Relaxed structures: amorphous Sc0.8Sn0.2O1.6 on 4H-SiC

The learned potential PET-MAD made the insulator by melting and quenching. DFT then relaxed each cell, the stacks only partly.

A periodic stack with two interfaces, and hydrogen caps where the channel is cut (C120H24O76Sc32Si120Sn8), relaxed in r2SCAN:
380
Lattice="9.2284 5.328 0 -9.2284 5.328 0 0 0 46.014" pbc="T T T"
C -3.021 1.801 0.633
C 0.052 1.789 0.602
C 3.117 1.803 0.629
C -7.643 4.447 0.604
C -4.582 4.451 0.597
C -1.49 4.456 0.61
C 1.576 4.451 0.604
C 4.669 4.454 0.59
C -3.037 7.127 0.635
C 0.045 7.13 0.622
C 3.124 7.123 0.633
C -1.491 9.781 0.61
Si -3.067 1.784 2.503
Si 0.009 1.782 2.491
Si 3.082 1.786 2.502
Si -7.683 4.444 2.492
Si -4.61 4.446 2.487
Si -1.531 4.448 2.491
Si 1.544 4.446 2.488
Si 4.623 4.447 2.484
Si 7.697 4.446 2.493
Si -3.07 7.113 2.502
Si 0.007 7.113 2.5
Si 3.084 7.112 2.501
C -1.538 0.888 3.142
C 1.538 0.888 3.142
C -6.152 3.552 3.142
C -3.076 3.552 3.142
C 0 3.552 3.142
C 3.076 3.552 3.142
C 6.152 3.552 3.142
C -4.614 6.216 3.142
C -1.538 6.216 3.142
C 1.538 6.216 3.142
C 4.614 6.216 3.142
C 0 8.88 3.142
Si -1.538 0.888 5.036
Si 1.538 0.888 5.036
Si -6.152 3.552 5.036
Si -3.076 3.552 5.036
Si 0 3.552 5.036
Si 3.076 3.552 5.036
Si 6.152 3.552 5.036
Si -4.614 6.216 5.036
Si -1.538 6.216 5.036
Si 1.538 6.216 5.036
Si 4.614 6.216 5.036
Si 0 8.88 5.036
C -3.076 1.776 5.666
C 0 1.776 5.666
C 3.076 1.776 5.666
C -7.69 4.44 5.666
C -4.614 4.44 5.666
C -1.538 4.44 5.666
C 1.538 4.44 5.666
C 4.614 4.44 5.666
C 7.69 4.44 5.666
C -3.076 7.104 5.666
C 0 7.104 5.666
C 3.076 7.104 5.666
Si -3.076 1.776 7.554
Si 0 1.776 7.554
Si 3.076 1.776 7.554
Si -7.69 4.44 7.554
Si -4.614 4.44 7.554
Si -1.538 4.44 7.554
Si 1.538 4.44 7.554
Si 4.614 4.44 7.554
Si 7.69 4.44 7.554
Si -3.076 7.104 7.554
Si 0 7.104 7.554
Si 3.076 7.104 7.554
C 0 0 8.178
C -4.614 2.664 8.178
C -1.538 2.664 8.178
C 1.538 2.664 8.178
C 4.614 2.664 8.178
C -6.152 5.328 8.178
C -3.076 5.328 8.178
C 0 5.328 8.178
C 3.076 5.328 8.178
C 6.152 5.328 8.178
C -1.538 7.992 8.178
C 1.538 7.992 8.178
Si 0 0 10.071
Si -4.614 2.664 10.071
Si -1.538 2.664 10.071
Si 1.538 2.664 10.071
Si 4.614 2.664 10.071
Si -6.152 5.328 10.071
Si -3.076 5.328 10.071
Si 0 5.328 10.071
Si 3.076 5.328 10.071
Si 6.152 5.328 10.071
Si -1.538 7.992 10.071
Si 1.538 7.992 10.071
C -3.076 1.776 10.702
C 0 1.776 10.702
C 3.076 1.776 10.702
C -7.69 4.44 10.702
C -4.614 4.44 10.702
C -1.538 4.44 10.702
C 1.538 4.44 10.702
C 4.614 4.44 10.702
C 7.69 4.44 10.702
C -3.076 7.104 10.702
C 0 7.104 10.702
C 3.076 7.104 10.702
H -3.076 1.776 11.772
H 0 1.776 11.772
H 3.076 1.776 11.772
H -7.69 4.44 11.772
H -4.614 4.44 11.772
H -1.538 4.44 11.772
H 1.538 4.44 11.772
H 4.614 4.44 11.772
H 7.69 4.44 11.772
H -3.076 7.104 11.772
H 0 7.104 11.772
H 3.076 7.104 11.772
H -3.076 1.776 15.632
H 0 1.776 15.632
H 3.076 1.776 15.632
H -7.69 4.44 15.632
H -4.614 4.44 15.632
H -1.538 4.44 15.632
H 1.538 4.44 15.632
H 4.614 4.44 15.632
H 7.69 4.44 15.632
H -3.076 7.104 15.632
H 0 7.104 15.632
H 3.076 7.104 15.632
C -3.076 1.776 16.702
C 0 1.776 16.702
C 3.076 1.776 16.702
C -7.69 4.44 16.702
C -4.614 4.44 16.702
C -1.538 4.44 16.702
C 1.538 4.44 16.702
C 4.614 4.44 16.702
C 7.69 4.44 16.702
C -3.076 7.104 16.702
C 0 7.104 16.702
C 3.076 7.104 16.702
Si 0 0 17.333
Si -4.614 2.664 17.333
Si -1.538 2.664 17.333
Si 1.538 2.664 17.333
Si 4.614 2.664 17.333
Si -6.152 5.328 17.333
Si -3.076 5.328 17.333
Si 0 5.328 17.333
Si 3.076 5.328 17.333
Si 6.152 5.328 17.333
Si -1.538 7.992 17.333
Si 1.538 7.992 17.333
C 0 0 19.227
C -4.614 2.664 19.227
C -1.538 2.664 19.227
C 1.538 2.664 19.227
C 4.614 2.664 19.227
C -6.152 5.328 19.227
C -3.076 5.328 19.227
C 0 5.328 19.227
C 3.076 5.328 19.227
C 6.152 5.328 19.227
C -1.538 7.992 19.227
C 1.538 7.992 19.227
Si -3.076 1.776 19.85
Si 0 1.776 19.85
Si 3.076 1.776 19.85
Si -7.69 4.44 19.85
Si -4.614 4.44 19.85
Si -1.538 4.44 19.85
Si 1.538 4.44 19.85
Si 4.614 4.44 19.85
Si 7.69 4.44 19.85
Si -3.076 7.104 19.85
Si 0 7.104 19.85
Si 3.076 7.104 19.85
C -3.076 1.776 21.738
C 0 1.776 21.738
C 3.076 1.776 21.738
C -7.69 4.44 21.738
C -4.614 4.44 21.738
C -1.538 4.44 21.738
C 1.538 4.44 21.738
C 4.614 4.44 21.738
C 7.69 4.44 21.738
C -3.076 7.104 21.738
C 0 7.104 21.738
C 3.076 7.104 21.738
Si -1.538 0.888 22.369
Si 1.538 0.888 22.369
Si -6.152 3.552 22.369
Si -3.076 3.552 22.369
Si 0 3.552 22.369
Si 3.076 3.552 22.369
Si 6.152 3.552 22.369
Si -4.614 6.216 22.369
Si -1.538 6.216 22.369
Si 1.538 6.216 22.369
Si 4.614 6.216 22.369
Si 0 8.88 22.369
C -1.538 0.888 24.262
C 1.538 0.888 24.262
C -6.152 3.552 24.262
C -3.076 3.552 24.262
C 0 3.552 24.262
C 3.076 3.552 24.262
C 6.152 3.552 24.262
C -4.614 6.216 24.262
C -1.538 6.216 24.262
C 1.538 6.216 24.262
C 4.614 6.216 24.262
C 0 8.88 24.262
Si -3.08 1.789 24.892
Si -0.002 1.781 24.888
Si 3.069 1.774 24.927
Si -4.623 4.443 24.919
Si -1.547 4.446 24.926
Si 1.529 4.433 24.924
Si 4.601 4.434 24.885
Si 7.683 4.438 24.874
Si -3.089 7.092 24.934
Si -0.009 7.093 24.913
Si 3.066 7.106 24.891
Si 1.53 9.767 24.909
C -0.032 1.764 26.743
C 4.554 4.414 26.748
C 7.627 4.418 26.728
C -4.678 4.412 26.809
C -1.585 4.426 26.824
C 1.496 4.401 26.834
C -3.14 7.048 26.84
C -6.193 7.072 26.826
C -0.053 7.055 26.8
C 3.017 7.086 26.765
C 6.113 7.117 26.775
C 1.475 9.74 26.796
Si 6.086 5.324 27.293
Si -1.554 2.655 27.424
Si 3.029 5.321 27.401
Si 9.143 5.323 27.363
Si -1.603 7.979 27.41
Si 1.467 7.963 27.414
Si 4.539 7.968 27.41
Si 1.492 2.614 27.476
Si 4.564 2.654 27.488
Si -6.22 5.301 27.485
Si -3.152 5.263 27.539
Si -0.048 5.284 27.51
O 5.982 5.41 28.911
O 3.089 5.411 29.044
O 9.005 5.417 28.974
O -1.599 8.039 28.996
O 1.396 2.48 29.129
O -1.469 2.61 29.062
O 4.513 2.8 29.092
O -6.339 5.25 29.101
O 1.403 7.857 29.056
O 4.371 7.917 29.06
O -3.248 5.048 29.164
O -0.034 5.171 29.159
Sc 4.698 4.454 30.137
Sc 7.366 6.068 30.227
Sc -7.885 5.614 30.319
Sn 0.069 3.46 30.36
Sn 2.733 7.036 30.36
Sn -4.112 3.842 30.538
Sc -0.436 7.606 30.478
O 0.173 9.405 31.146
O -2.982 2.313 31.237
O -0.33 1.565 31.299
O 6.351 4.587 31.359
O 1.076 6.573 31.43
O 3.306 8.674 31.393
O 3.843 5.793 31.462
O 1.588 3.686 31.824
O -1.851 7.042 31.812
O -0.991 4.207 31.952
O -4.12 5.014 32.193
O -7.243 5.891 32.279
Sc -2.928 8.432 32.696
Sc -1.762 2.291 32.865
Sc 0.821 5.287 32.889
Sc -2.316 5.456 32.967
Sc 0.079 10.113 32.955
Sc 2.476 2.392 33.179
O 4.314 3.504 33.333
Sc -5.917 4.632 33.315
Sc 4.139 5.553 33.365
O 5.878 6.433 33.909
O -1.489 9.108 33.907
O -0.668 0.979 34.048
O 2.309 6.06 34.063
O -2.348 3.653 34.239
O -0.606 5.841 34.334
O -3.075 6.902 34.321
O 1.382 9.458 34.351
O -5.871 6.299 34.506
O 1.317 2.709 34.769
O 3.726 8.464 34.792
Sc 7.064 5.322 35.286
Sc -1.416 7.544 35.303
Sc 2.034 7.612 35.338
Sc 1.066 0.72 35.413
Sc -3.743 2.607 35.421
Sc -4.576 7.607 35.573
Sc -1.403 4.53 35.846
O 3.665 3.929 36.205
O -2.577 8.877 36.335
O 8.641 5.443 36.524
O 5.589 6.258 36.525
O 0.249 7.941 36.633
Sc 1.849 3.301 36.761
O -3.05 3.861 36.79
O 0.231 4.379 36.903
O -1.671 6.197 37.014
O 1.865 1.283 37.086
O 2.322 6.404 37.104
O -4.601 6.892 37.417
Sc 4.099 5.391 37.541
Sn 0.355 6.192 37.763
Sn -1.106 9.336 37.866
Sc -3.542 5.312 38.065
Sc -6.183 6.721 38.646
O 2.244 3.277 38.814
O -5.331 5.035 39.234
O 4.266 5.049 39.446
O 0.285 5.547 39.588
O -2.797 5.068 39.791
Sc 1.835 4.408 40.508
Sc -1.298 4.645 40.924
Sc -4.511 4.536 41.039
Sc 4.924 4.53 41.209
O 0.301 3.497 41.452
O 3.269 3.537 41.768
O -2.838 3.566 41.88
O 1.761 6.14 41.925
O -4.598 6.314 42.012
O -2.853 8.805 42.031
O 1.695 0.997 42.127
O -5.96 3.518 42.063
O -1.365 6.25 42.059
O 4.909 6.319 42.062
O -1.403 0.985 42.184
O 0.173 8.775 42.273
Sc 0.143 2.098 42.836
Sc -7.433 4.462 42.961
Sn 0.248 6.891 42.98
Sc 3.264 6.945 42.977
Sc -2.969 6.955 43.032
Sc -1.439 9.784 43.023
Sn -2.924 1.997 43.092
Sn 3.203 1.978 43.053
O 1.639 2.646 44.324
O -9.111 5.32 44.325
O -4.555 7.915 44.349
O 1.668 7.97 44.333
O -1.408 2.656 44.351
O -6.189 5.492 44.355
O -3.019 5.452 44.377
O 0.091 5.453 44.36
O 3.166 5.45 44.363
O 6.391 5.484 44.353
O 4.752 7.895 44.363
O -1.481 8.001 44.351
Si 3.125 5.37 45.941
Si -4.553 2.678 45.99
Si -1.478 2.696 45.989
Si 1.592 2.694 45.968
Si -9.172 5.351 45.95
Si -6.109 5.378 45.972
Si -3.033 5.369 45.954
Si 0.048 5.376 45.961
Si 6.215 5.378 45.964
Si -4.569 8.01 45.989
Si -1.498 8.011 45.996
Si 1.6 8.003 45.993

A periodic stack with two interfaces, and hydrogen caps where the channel is cut (C120H24O76Sc32Si120Sn8), relaxed in r2SCAN:
380
Lattice="9.2284 5.328 0 -9.2284 5.328 0 0 0 46.553" pbc="T T T"
Si 1.523 2.649 0.042
Si -1.549 2.661 0.004
Si 3.096 5.328 0.005
Si 4.599 7.952 0.009
C -0.022 1.757 0.631
C -4.624 4.434 0.565
C -1.545 4.435 0.621
C 1.533 4.439 0.604
C 4.63 4.446 0.635
C -6.156 7.098 0.641
C -3.077 7.102 0.594
C -0.003 7.101 0.582
C 3.057 7.097 0.633
C 6.156 7.085 0.633
C -1.528 9.745 0.584
C 1.533 9.761 0.576
Si -0.006 1.771 2.511
Si -7.691 4.441 2.478
Si -4.617 4.445 2.48
Si -1.539 4.443 2.502
Si 1.537 4.446 2.499
Si 4.619 4.446 2.506
Si -6.151 7.103 2.507
Si -3.074 7.107 2.488
Si 0 7.11 2.479
Si 3.07 7.108 2.505
Si 6.154 7.101 2.507
Si -1.535 9.764 2.485
C -1.538 0.888 3.142
C 1.538 0.888 3.142
C -6.152 3.552 3.142
C -3.076 3.552 3.142
C 0 3.552 3.142
C 3.076 3.552 3.142
C 6.152 3.552 3.142
C -4.614 6.216 3.142
C -1.538 6.216 3.142
C 1.538 6.216 3.142
C 4.614 6.216 3.142
C 0 8.88 3.142
Si -1.538 0.888 5.036
Si 1.538 0.888 5.036
Si -6.152 3.552 5.036
Si -3.076 3.552 5.036
Si 0 3.552 5.036
Si 3.076 3.552 5.036
Si 6.152 3.552 5.036
Si -4.614 6.216 5.036
Si -1.538 6.216 5.036
Si 1.538 6.216 5.036
Si 4.614 6.216 5.036
Si 0 8.88 5.036
C -3.076 1.776 5.666
C 0 1.776 5.666
C 3.076 1.776 5.666
C -7.69 4.44 5.666
C -4.614 4.44 5.666
C -1.538 4.44 5.666
C 1.538 4.44 5.666
C 4.614 4.44 5.666
C 7.69 4.44 5.666
C -3.076 7.104 5.666
C 0 7.104 5.666
C 3.076 7.104 5.666
Si -3.076 1.776 7.554
Si 0 1.776 7.554
Si 3.076 1.776 7.554
Si -7.69 4.44 7.554
Si -4.614 4.44 7.554
Si -1.538 4.44 7.554
Si 1.538 4.44 7.554
Si 4.614 4.44 7.554
Si 7.69 4.44 7.554
Si -3.076 7.104 7.554
Si 0 7.104 7.554
Si 3.076 7.104 7.554
C 0 0 8.178
C -4.614 2.664 8.178
C -1.538 2.664 8.178
C 1.538 2.664 8.178
C 4.614 2.664 8.178
C -6.152 5.328 8.178
C -3.076 5.328 8.178
C 0 5.328 8.178
C 3.076 5.328 8.178
C 6.152 5.328 8.178
C -1.538 7.992 8.178
C 1.538 7.992 8.178
Si 0 0 10.071
Si -4.614 2.664 10.071
Si -1.538 2.664 10.071
Si 1.538 2.664 10.071
Si 4.614 2.664 10.071
Si -6.152 5.328 10.071
Si -3.076 5.328 10.071
Si 0 5.328 10.071
Si 3.076 5.328 10.071
Si 6.152 5.328 10.071
Si -1.538 7.992 10.071
Si 1.538 7.992 10.071
C -3.076 1.776 10.702
C 0 1.776 10.702
C 3.076 1.776 10.702
C -7.69 4.44 10.702
C -4.614 4.44 10.702
C -1.538 4.44 10.702
C 1.538 4.44 10.702
C 4.614 4.44 10.702
C 7.69 4.44 10.702
C -3.076 7.104 10.702
C 0 7.104 10.702
C 3.076 7.104 10.702
H -3.076 1.776 11.772
H 0 1.776 11.772
H 3.076 1.776 11.772
H -7.69 4.44 11.772
H -4.614 4.44 11.772
H -1.538 4.44 11.772
H 1.538 4.44 11.772
H 4.614 4.44 11.772
H 7.69 4.44 11.772
H -3.076 7.104 11.772
H 0 7.104 11.772
H 3.076 7.104 11.772
H -3.076 1.776 15.632
H 0 1.776 15.632
H 3.076 1.776 15.632
H -7.69 4.44 15.632
H -4.614 4.44 15.632
H -1.538 4.44 15.632
H 1.538 4.44 15.632
H 4.614 4.44 15.632
H 7.69 4.44 15.632
H -3.076 7.104 15.632
H 0 7.104 15.632
H 3.076 7.104 15.632
C -3.076 1.776 16.702
C 0 1.776 16.702
C 3.076 1.776 16.702
C -7.69 4.44 16.702
C -4.614 4.44 16.702
C -1.538 4.44 16.702
C 1.538 4.44 16.702
C 4.614 4.44 16.702
C 7.69 4.44 16.702
C -3.076 7.104 16.702
C 0 7.104 16.702
C 3.076 7.104 16.702
Si 0 0 17.333
Si -4.614 2.664 17.333
Si -1.538 2.664 17.333
Si 1.538 2.664 17.333
Si 4.614 2.664 17.333
Si -6.152 5.328 17.333
Si -3.076 5.328 17.333
Si 0 5.328 17.333
Si 3.076 5.328 17.333
Si 6.152 5.328 17.333
Si -1.538 7.992 17.333
Si 1.538 7.992 17.333
C 0 0 19.227
C -4.614 2.664 19.227
C -1.538 2.664 19.227
C 1.538 2.664 19.227
C 4.614 2.664 19.227
C -6.152 5.328 19.227
C -3.076 5.328 19.227
C 0 5.328 19.227
C 3.076 5.328 19.227
C 6.152 5.328 19.227
C -1.538 7.992 19.227
C 1.538 7.992 19.227
Si -3.076 1.776 19.85
Si 0 1.776 19.85
Si 3.076 1.776 19.85
Si -7.69 4.44 19.85
Si -4.614 4.44 19.85
Si -1.538 4.44 19.85
Si 1.538 4.44 19.85
Si 4.614 4.44 19.85
Si 7.69 4.44 19.85
Si -3.076 7.104 19.85
Si 0 7.104 19.85
Si 3.076 7.104 19.85
C -3.076 1.776 21.738
C 0 1.776 21.738
C 3.076 1.776 21.738
C -7.69 4.44 21.738
C -4.614 4.44 21.738
C -1.538 4.44 21.738
C 1.538 4.44 21.738
C 4.614 4.44 21.738
C 7.69 4.44 21.738
C -3.076 7.104 21.738
C 0 7.104 21.738
C 3.076 7.104 21.738
Si -1.538 0.888 22.369
Si 1.538 0.888 22.369
Si -6.152 3.552 22.369
Si -3.076 3.552 22.369
Si 0 3.552 22.369
Si 3.076 3.552 22.369
Si 6.152 3.552 22.369
Si -4.614 6.216 22.369
Si -1.538 6.216 22.369
Si 1.538 6.216 22.369
Si 4.614 6.216 22.369
Si 0 8.88 22.369
C -1.538 0.888 24.262
C 1.538 0.888 24.262
C -6.152 3.552 24.262
C -3.076 3.552 24.262
C 0 3.552 24.262
C 3.076 3.552 24.262
C 6.152 3.552 24.262
C -4.614 6.216 24.262
C -1.538 6.216 24.262
C 1.538 6.216 24.262
C 4.614 6.216 24.262
C 0 8.88 24.262
Si -3.079 1.779 24.905
Si 0.002 1.778 24.917
Si 3.076 1.787 24.919
Si -7.687 4.444 24.928
Si -4.613 4.45 24.898
Si -1.534 4.445 24.909
Si 1.54 4.44 24.925
Si 4.613 4.443 24.901
Si -3.079 7.11 24.916
Si 0.003 7.111 24.912
Si 3.072 7.11 24.891
Si -1.535 9.765 24.916
C 3.068 7.108 26.749
C -0.008 1.76 26.793
C 3.08 1.799 26.799
C -7.674 4.443 26.83
C -1.52 4.443 26.792
C 1.552 4.434 26.832
C 4.617 4.447 26.779
C -4.604 4.458 26.768
C -3.082 7.107 26.808
C 0.012 7.107 26.794
C 6.134 7.098 26.787
C -1.534 9.744 26.814
Si -4.65 2.693 27.399
Si -1.54 2.665 27.447
Si -3.063 5.335 27.418
Si 0.021 5.344 27.441
Si 6.154 5.326 27.402
Si -6.131 5.375 27.445
Si 3.097 5.361 27.41
Si 1.522 2.657 27.519
Si 4.609 2.704 27.49
Si -9.226 5.328 27.471
Si -1.53 7.961 27.471
Si 1.555 7.992 27.484
O -1.648 2.647 29.041
O -4.756 2.788 29.011
O 3.18 5.468 29.044
O 1.443 2.532 29.108
O 4.629 2.783 29.115
O 6.173 5.206 29.052
O -3.018 5.327 29.073
O -6.035 5.444 29.064
O 0.067 5.438 29.078
O -1.517 7.857 29.124
O 1.648 7.921 29.106
O -0.067 10.585 29.094
Sc -3.175 3.234 30.216
Sc -1.489 9.67 30.338
Sc -6.367 3.831 30.397
Sn 4.667 5.124 30.414
Sn -1.423 6.001 30.369
Sc -4.718 6.519 30.45
Sc 0.643 1.417 30.612
Sc 1.727 6.198 30.639
O -4.609 4.492 31.233
O 5.367 6.893 31.303
O -1.152 0.735 31.36
O -1.878 4.271 31.363
O -7.532 5.158 31.499
O -2.92 6.712 31.533
O 3.08 4.941 31.572
O 0.11 5.814 31.71
O 2.212 7.807 31.729
O 5.902 4.256 31.772
O -0.76 8.553 31.77
O -5.639 7.337 31.938
O 0.738 2.48 32.309
Sn 6.742 6.507 32.732
Sc 0.902 8.933 32.776
Sc -0.354 4.017 32.879
Sc -3.454 4.789 32.941
Sc 3.873 3.717 33.08
Sc -2.176 7.885 33.091
Sc -6.954 6.493 33.3
O -2.316 3.024 33.473
O -8.277 5.152 34.092
O -4.91 5.487 34.144
O -2.21 6.005 34.072
O 7.02 5.419 34.326
O 2.617 2.811 34.415
O -0.438 8.112 34.423
O -3.736 8.304 34.41
O 3.819 5.217 34.471
O 0.403 4.762 34.598
Sc -0.519 9.939 35.387
Sc -0.606 6.306 35.452
Sc -3.904 6.548 35.493
Sc 2.292 4.476 35.561
Sc 5.466 4.66 35.603
O 7.132 4.27 36.703
O -2.182 6.753 36.653
O 1.199 6.005 36.819
O 3.963 4.183 36.879
O 0.74 10.019 36.947
O -5.397 6.418 37.278
O 1.511 2.617 37.611
Sn -7.307 5.988 37.666
Sc -1.833 8.266 38.196
Sc 3.887 2.898 38.321
Sn -0.262 3.498 38.302
Sn 1.389 6.431 38.74
O -0.516 6.992 39.107
O -3.539 8.062 39.176
O 0.899 4.605 39.594
O 3.228 5.955 39.625
O -7.558 5.763 39.65
O -0.932 2.191 39.819
O -1.122 9.49 39.877
O -4.024 2.994 39.987
O 1.705 7.985 40.073
O 3.355 2.872 40.307
Sc -0.185 0.297 40.686
Sc 2.413 4.486 40.929
Sn 3.545 7.65 40.916
Sc -0.278 7.877 40.972
Sn -2.4 2.694 41.117
Sc -6.232 5.911 41.193
Sc -3.836 8.202 41.198
O -6.167 4.029 42.029
O -2.081 7.688 42.143
O -1.276 1.302 42.226
O 3.051 6.202 42.28
O -4.863 6.828 42.273
O -0.015 9.473 42.342
O -2.082 4.285 42.366
O 5.55 4.485 42.405
O 0.177 6.369 42.368
O 5.369 7.498 42.469
O 1.602 0.98 42.584
O 1.979 3.804 42.77
Sc -1.524 6.164 43.397
Sc -1.874 9.434 43.385
Sc 1.548 5.621 43.611
Sc 4.704 5.916 43.586
Sc 1.689 9.63 43.558
Sc -0.015 1.784 43.72
Sc 3.091 2.196 43.718
Sc -3.194 3.521 43.897
O -0.026 0.027 44.824
O -6.269 5.447 44.84
O -1.563 7.941 44.811
O 1.582 7.995 44.823
O -1.567 2.659 44.898
O 4.518 2.731 44.939
O -2.982 5.289 44.868
O 6.234 5.279 44.876
O -0.068 5.359 44.879
O 3.15 5.377 44.929
O 4.663 7.806 44.941
O 1.432 2.553 44.979
Si 4.603 2.682 46.537
Si -3.074 5.34 46.512
Si -0.019 5.328 46.515
Si 6.171 5.315 46.515
Si -6.168 5.352 46.47
Si -1.542 7.977 46.459
Si 1.542 7.986 46.459
Si -0.006 10.65 46.497
